Relaxed point defects in CoAsS (P213)

Each is one defect in a periodic cell, named by the atoms that it adds and removes. Nearby atoms may have rearranged, and its site needn't be the most stable one. Unless it was free, the lattice is the bulk crystal's, which may come from another functional.

One Co vacancy (As32Co31S32, net moment 1 μB), relaxed in r2SCAN:
95
Lattice="11.1212 0 0 0 11.1212 0 11.1212 11.1212 11.1212" pbc="T T T"
Co 5.604 0.04 0.038
Co 5.592 5.605 0.039
Co 11.159 5.604 0.04
S 4.908 2.133 0.656
S 10.408 2.176 0.673
As 3.449 4.893 0.673
As 9.009 4.903 0.671
S 4.91 7.692 0.658
S 10.471 7.694 0.666
As 8.961 10.438 0.685
As 3.425 10.481 0.651
As 2.095 2.095 2.095
As 7.669 2.121 2.117
S 6.212 4.91 2.128
S 11.777 4.908 2.133
As 7.676 7.674 2.116
As 13.238 7.669 2.121
S 6.214 10.469 2.13
S 11.794 10.408 2.176
Co 5.521 2.819 2.744
Co 11.077 2.823 2.744
Co 5.527 8.379 2.744
Co 8.305 5.521 2.822
Co 13.866 5.521 2.819
Co 11.088 8.365 2.774
Co 8.313 11.085 2.817
Co 13.865 11.077 2.823
S 3.426 3.426 3.426
S 3.442 8.994 3.434
S 9.001 8.992 3.44
As 4.893 11.794 3.449
As 10.481 11.772 3.425
S 8.994 14.556 3.442
As 4.892 6.228 3.45
As 10.454 6.22 3.46
S 7.689 6.214 4.909
S 13.249 6.212 4.91
As 6.233 9.01 4.891
As 11.792 9.009 4.903
S 7.692 11.779 4.91
S 13.254 11.777 4.908
As 6.228 14.571 4.892
As 11.794 14.57 4.893
Co 8.379 8.302 5.526
Co 13.943 8.305 5.521
Co 8.379 13.865 5.527
Co 13.94 13.866 5.521
Co 5.599 5.599 5.599
Co 5.605 11.16 5.592
Co 11.161 11.159 5.604
Co 11.16 16.714 5.605
S 10.47 7.678 6.22
S 16.03 7.689 6.214
As 9.016 10.451 6.226
As 14.581 10.454 6.22
S 16.031 13.249 6.212
S 10.469 13.251 6.214
As 9.01 16.012 6.233
As 14.571 16.013 6.228
As 7.67 7.67 7.67
As 13.237 7.676 7.674
S 11.787 10.471 7.694
S 17.341 10.47 7.678
As 13.242 13.238 7.669
As 18.796 13.237 7.676
S 11.779 16.031 7.692
S 17.335 16.03 7.689
Co 11.083 8.379 8.311
Co 16.647 8.379 8.302
Co 11.085 13.938 8.313
Co 16.643 13.943 8.305
Co 13.896 11.088 8.365
Co 19.432 11.083 8.379
Co 13.865 16.648 8.379
Co 19.423 16.647 8.379
S 8.99 8.99 8.99
S 14.561 9.001 8.992
As 10.438 11.806 8.961
As 16.024 11.792 9.009
S 14.556 14.563 8.994
S 20.114 14.561 9.001
As 10.451 17.347 9.016
As 16.012 17.354 9.01
S 13.297 11.794 10.408
As 11.806 20.082 10.438
S 18.815 11.787 10.471
As 11.772 14.546 10.481
As 17.341 14.581 10.454
S 13.251 17.336 10.469
S 18.8 17.341 10.47
As 17.347 20.137 10.451
Co 13.944 13.865 11.077
Co 19.486 13.896 11.088
Co 13.938 19.434 11.085
Co 19.5 19.432 11.083

One S vacancy (As32Co32S31), relaxed in r2SCAN:
95
Lattice="11.1212 0 0 0 11.1212 0 11.1212 11.1212 11.1212" pbc="T T T"
Co 0.047 0.047 0.047
Co 0.033 5.604 0.03
Co 5.599 5.595 0.027
Co 5.604 11.152 0.033
S 4.939 2.113 0.631
S 4.908 7.679 0.649
S 10.505 2.132 0.672
As 3.451 4.89 0.688
As 9.009 4.897 0.66
S 10.465 7.695 0.652
As 3.452 10.465 0.689
As 9.017 10.455 0.669
As 7.705 2.109 2.092
S 6.21 4.894 2.102
S 11.752 4.939 2.113
As 7.664 7.672 2.107
As 13.213 7.705 2.109
S 6.209 10.46 2.13
S 11.793 10.505 2.132
As 2.327 2.327 2.327
Co 5.57 2.787 2.669
Co 5.514 8.36 2.74
Co 11.074 8.391 2.748
Co 11.109 2.849 2.764
Co 8.293 5.525 2.812
Co 13.79 5.57 2.787
Co 8.301 11.088 2.818
Co 13.886 11.109 2.849
S 8.99 3.44 3.434
As 4.849 6.176 3.431
As 10.43 6.241 3.45
S 8.988 9.001 3.431
S 14.556 8.99 3.44
As 4.89 11.809 3.451
As 10.465 11.81 3.452
As 6.176 14.553 4.849
S 7.671 6.207 4.899
S 13.223 6.21 4.894
As 6.219 8.997 4.888
As 11.781 9.009 4.897
S 7.679 11.77 4.908
S 13.234 11.752 4.939
As 11.809 14.572 4.89
Co 8.369 8.301 5.52
Co 13.933 8.293 5.525
Co 8.36 13.861 5.514
Co 5.576 5.576 5.576
Co 11.148 5.599 5.595
Co 16.716 11.148 5.599
Co 11.152 11.154 5.604
Co 13.908 13.79 5.57
S 10.459 7.686 6.215
S 16.02 7.671 6.207
As 9.004 10.45 6.228
As 14.571 10.43 6.241
S 16.016 13.223 6.21
S 10.46 13.251 6.209
As 8.997 16.009 6.219
As 14.553 15.97 6.176
As 7.667 7.667 7.667
S 11.773 10.465 7.695
S 17.336 10.459 7.686
As 7.672 13.229 7.664
As 13.23 13.213 7.705
S 11.77 16.029 7.679
S 17.328 16.02 7.671
As 13.229 18.785 7.672
Co 11.081 8.377 8.305
Co 16.641 8.369 8.301
Co 11.088 13.94 8.301
Co 16.647 13.933 8.293
Co 13.87 11.074 8.391
Co 19.426 11.081 8.377
Co 13.861 16.635 8.36
Co 19.422 16.641 8.369
S 8.992 8.992 8.992
As 10.455 11.791 9.017
As 16.018 11.781 9.009
S 9.001 14.553 8.988
S 14.561 14.556 8.99
As 10.45 17.349 9.004
As 16.009 17.34 8.997
S 14.553 20.109 9.001
As 17.362 14.571 10.43
As 17.349 20.126 10.45
S 13.253 11.793 10.505
S 18.817 11.773 10.465
As 11.81 14.573 10.465
S 13.251 17.33 10.46
S 18.807 17.336 10.459
As 11.791 20.138 10.455
Co 13.971 13.886 11.109
Co 19.513 13.87 11.074
Co 13.94 19.423 11.088
Co 19.498 19.426 11.081
